Relaxed surfaces of TaHfSc5N8 (Immm)

Miller indices refer to the conventional cell with roughly a = 6.4 Å, b = 6.3 Å, c = 9.0 Å. A slab's termination, or an adsorbate's site, needn't be the most stable one. Unless it was free, the lattice is the bulk crystal's, which may come from another functional.

A (001) slab (3 Hf, 24 N, 15 Sc and 3 Ta atoms), relaxed in r2SCAN with the first 15 atoms held:
45
Lattice="6.3207 0 0 0 6.3295 0 0 0 26.4242" pbc="T T F"
Sc 3.16 0 12.001
N 1.661 1.7 12.001
N 4.66 1.7 12.001
Hf 0 3.165 12.001
Ta 3.16 3.165 12.001
N 1.661 4.63 12.001
N 4.66 4.63 12.001
N 3.16 3.165 14.08
N 0 3.165 14.225
N 3.16 0 14.278
Sc 1.58 1.582 14.252
Sc 4.741 1.582 14.252
Sc 1.58 4.747 14.252
Sc 4.741 4.747 14.252
N 0 0 14.423
Hf 3.16 0 7.547
Sc 0 3.165 7.494
N 1.475 1.435 7.57
N 4.846 1.435 7.57
N 1.475 4.895 7.57
N 4.846 4.895 7.57
Ta 0 0 7.693
N 0 0 9.617
N 3.16 0 9.677
Sc 1.598 1.613 9.733
Sc 4.723 1.613 9.733
Sc 1.598 4.717 9.733
Sc 4.723 4.717 9.733
N 0 3.165 9.762
N 3.16 3.165 9.926
Ta 0 0 16.503
Hf 3.16 0 16.515
N 1.494 1.462 16.508
N 4.827 1.462 16.508
Sc 0 3.165 16.503
N 1.494 4.868 16.508
N 4.827 4.868 16.508
N 3.16 0 18.613
N 0 3.165 18.623
N 0 0 18.664
Sc 1.614 1.637 18.678
Sc 4.707 1.637 18.678
Sc 1.614 4.693 18.678
Sc 4.707 4.693 18.678
N 3.16 3.165 19.006

A (011) slab (4 Hf, 32 N, 20 Sc and 4 Ta atoms), relaxed in r2SCAN:
60
Lattice="6.3207 0 0 0 11.0046 0 0 0 25.3555" pbc="T T F"
Sc 1.455 4.57 7.806
Sc 3.29 7.327 7.804
Sc 1.617 10.276 7.751
N 1.745 8.39 8.627
N 3.046 5.551 8.781
N 1.555 2.949 8.901
N 0.113 5.396 8.949
N 4.643 8.146 8.931
N 0.13 10.873 8.888
N 3.033 10.921 8.916
N 4.742 2.788 9.05
Sc 4.743 0.877 9.804
Ta 6.226 3.561 10.045
Hf 6.255 9.144 10.026
Sc 1.522 0.932 10.144
Hf 3.203 3.616 10.099
Sc 4.812 6.312 10.097
Ta 3.17 9.184 10.136
Sc 1.606 6.319 10.258
N 4.671 9.974 11.163
N 0.032 1.955 11.263
N 4.83 4.525 11.277
N 3.117 7.487 11.299
N 1.656 9.938 11.274
N 3.137 1.838 11.383
N 1.492 4.526 11.405
N 0.004 7.309 11.372
Sc 3.166 0.029 12.665
Sc 4.766 2.621 12.678
Sc 1.606 2.798 12.678
Sc 0.005 5.39 12.691
Sc 4.713 8.149 12.697
Sc 1.552 8.275 12.659
N 4.652 0.894 13.95
N 6.298 3.581 13.972
N 3.164 9.114 13.983
N 1.669 0.894 14.078
N 3.192 3.464 14.092
N 4.816 6.486 14.081
N 6.277 8.937 14.056
N 1.511 6.449 14.192
Sc 4.766 10.105 15.097
Sc 4.683 4.488 15.211
Ta 0.01 7.24 15.22
Hf 0.043 1.804 15.257
Ta 3.066 1.858 15.311
Hf 3.095 7.28 15.33
Sc 1.652 10.112 15.258
Sc 1.582 4.543 15.551
N 1.582 2.632 16.306
N 3.273 0.024 16.406
N 6.194 5.503 16.44
N 1.483 8.278 16.425
N 4.715 2.47 16.454
N 3.29 5.551 16.467
N 6.207 10.872 16.574
N 4.906 8.034 16.729
Sc 4.615 0.85 17.55
Sc 4.778 6.148 17.605
Sc 0.13 9.097 17.551

A (110) slab (3 Hf, 24 N, 15 Sc and 3 Ta atoms), relaxed in r2SCAN with the first 15 atoms held:
45
Lattice="6.3453 0 0 -0.0404 6.3452 0 0 0 26.3473" pbc="T T F"
N 3.164 3.184 11.973
Sc 1.57 1.58 12.113
Sc 4.742 1.58 12.113
N 6.299 3.185 12.113
Sc 1.549 4.752 12.113
Hf 4.722 4.752 12.113
N 3.145 6.32 12.113
N 6.28 6.32 12.253
N 4.862 1.456 14.349
Sc 6.316 3.164 14.349
N 4.819 4.849 14.323
N 1.426 4.871 14.349
Sc 3.124 6.336 14.349
Ta 6.296 6.336 14.349
N 1.469 1.478 14.375
N 0.025 0.026 7.414
N 3.15 0.021 7.718
Sc 4.757 1.566 7.724
N 0.001 3.15 7.718
N 3.131 3.151 7.684
Sc 1.536 4.767 7.724
Sc 4.787 4.818 7.724
Hf 1.515 1.524 7.758
N 1.663 1.674 9.812
N 4.614 1.708 9.84
N 1.679 4.625 9.84
Ta 3.159 3.18 9.896
Sc 6.318 3.173 9.884
N 4.62 4.649 9.862
Sc 3.133 6.338 9.884
N 0.004 0.004 16.42
N 3.143 0.005 16.598
Hf 1.536 1.546 16.645
Sc 4.747 1.556 16.624
N -0.015 3.143 16.598
Sc 1.526 4.757 16.624
Sc 4.729 4.759 16.62
N 3.124 3.144 16.71
N 1.685 1.696 18.708
Ta 3.148 3.168 18.674
N 4.586 4.615 18.717
N 4.588 1.724 18.775
Sc 6.295 3.184 18.848
N 1.695 4.599 18.775
Sc 3.144 6.315 18.848

A (013) slab (8 Hf, 64 N, 40 Sc and 8 Ta atoms), relaxed in r2SCAN:
120
Lattice="6.3207 0 0 0 21.0143 0 0 0 25.8457" pbc="T T F"
Sc 4.843 3.721 7.613
Sc 1.701 14.424 7.572
N 2.955 15.994 7.758
Sc 3.169 19.247 7.751
N 6.144 5.121 7.861
N 3.283 4.793 8.304
N 4.783 10.3 8.282
N 0.105 15.428 8.29
N 4.604 20.501 8.302
N 1.731 20.57 8.268
N 1.601 10.271 8.35
Sc 1.483 5.94 8.752
Sc 4.724 6.26 8.84
Hf 0.06 0.816 8.945
Ta 0.006 11.324 8.875
Hf 3.199 11.463 8.875
Sc 4.667 16.465 8.858
Sc 1.483 16.805 9.008
Ta 3.164 0.862 9.069
N 4.689 2.207 9.137
N 1.499 12.974 9.072
N 1.646 2.084 9.514
N 0.004 7.539 9.626
N 3.16 7.557 9.614
N 4.882 12.752 9.584
N 3.153 18.222 9.629
N 6.302 18.122 9.744
Sc 1.581 8.994 9.964
Sc 4.773 9.022 10.024
Sc 6.297 14.219 10.037
Sc 3.092 3.813 10.121
Sc 4.771 19.495 10.311
Sc 1.57 19.523 10.385
N 0.037 10.561 10.662
N 3.207 0.095 10.811
N 3.168 10.533 10.818
N 0.002 0.014 10.852
N 1.654 5.293 10.869
N 4.652 5.322 10.937
N 4.782 15.864 10.923
N 1.509 15.893 10.99
Hf 6.317 6.643 11.482
Ta 3.156 6.661 11.467
Sc 4.763 11.927 11.496
Sc 1.568 1.45 11.649
Sc 1.589 11.869 11.597
Hf 3.151 17.148 11.618
Ta 6.304 17.13 11.621
Sc 4.77 1.412 11.723
N 4.631 7.98 12.15
N 1.683 7.947 12.192
N 1.483 18.508 12.234
N 3.174 2.82 12.262
N 0.026 13.308 12.264
N 4.816 18.482 12.275
N 6.315 2.756 12.427
N 3.128 13.279 12.393
Sc 3.189 9.494 12.761
Sc 4.73 4.265 12.89
Sc 1.563 14.768 12.92
Sc 4.723 14.76 12.926
Sc 1.57 4.248 12.956
Sc 0.028 20.034 13.085
N 3.155 5.758 13.419
N 6.289 16.249 13.453
N 0.014 5.694 13.584
N 1.655 11.046 13.571
N 4.643 11.02 13.611
N 3.186 16.22 13.581
N 1.47 0.534 13.696
N 4.843 0.567 13.653
Sc 1.61 7.102 14.123
Sc 4.728 7.064 14.197
Ta 3.143 12.398 14.225
Hf 6.312 12.38 14.227
Sc 4.75 17.659 14.249
Sc 1.602 17.601 14.349
Hf 3.157 1.871 14.364
Ta 6.317 1.853 14.379
N 1.492 3.192 14.909
N 4.67 13.636 14.856
N 1.621 13.664 14.923
N 4.815 3.221 14.977
N 0.046 8.419 15.035
N 3.163 8.5 14.994
N 0.008 18.995 15.028
N 3.197 18.967 15.184
Sc 1.611 10.033 15.535
Sc 4.73 10.005 15.461
Sc 6.252 4.701 15.724
Sc 3.136 15.309 15.809
Sc 1.613 20.506 15.821
Sc 4.742 20.534 15.882
N 3.142 11.406 16.102
N 0 0.957 16.232
N 3.164 0.975 16.219
N 6.314 11.306 16.217
N 4.807 6.43 16.332
N 1.722 16.777 16.262
N 1.529 6.306 16.708
Ta 0.004 7.651 16.776
Sc 4.644 12.723 16.838
N 4.66 16.555 16.774
Hf 3.221 7.697 16.901
Sc 1.563 2.254 17.006
Sc 1.507 13.063 16.988
Hf 0.039 18.065 16.971
Ta 3.166 18.204 16.971
Sc 4.643 2.574 17.094
N 0.123 3.721 17.542
N 1.444 9.027 17.544
N 4.761 19.257 17.496
N 4.891 8.959 17.577
N 3.265 14.1 17.556
N 1.623 19.228 17.563
N 2.984 3.393 17.985
Sc 0.009 10.281 18.095
N 6.115 13.534 18.087
Sc 1.682 4.793 18.233
Sc 4.862 15.104 18.274
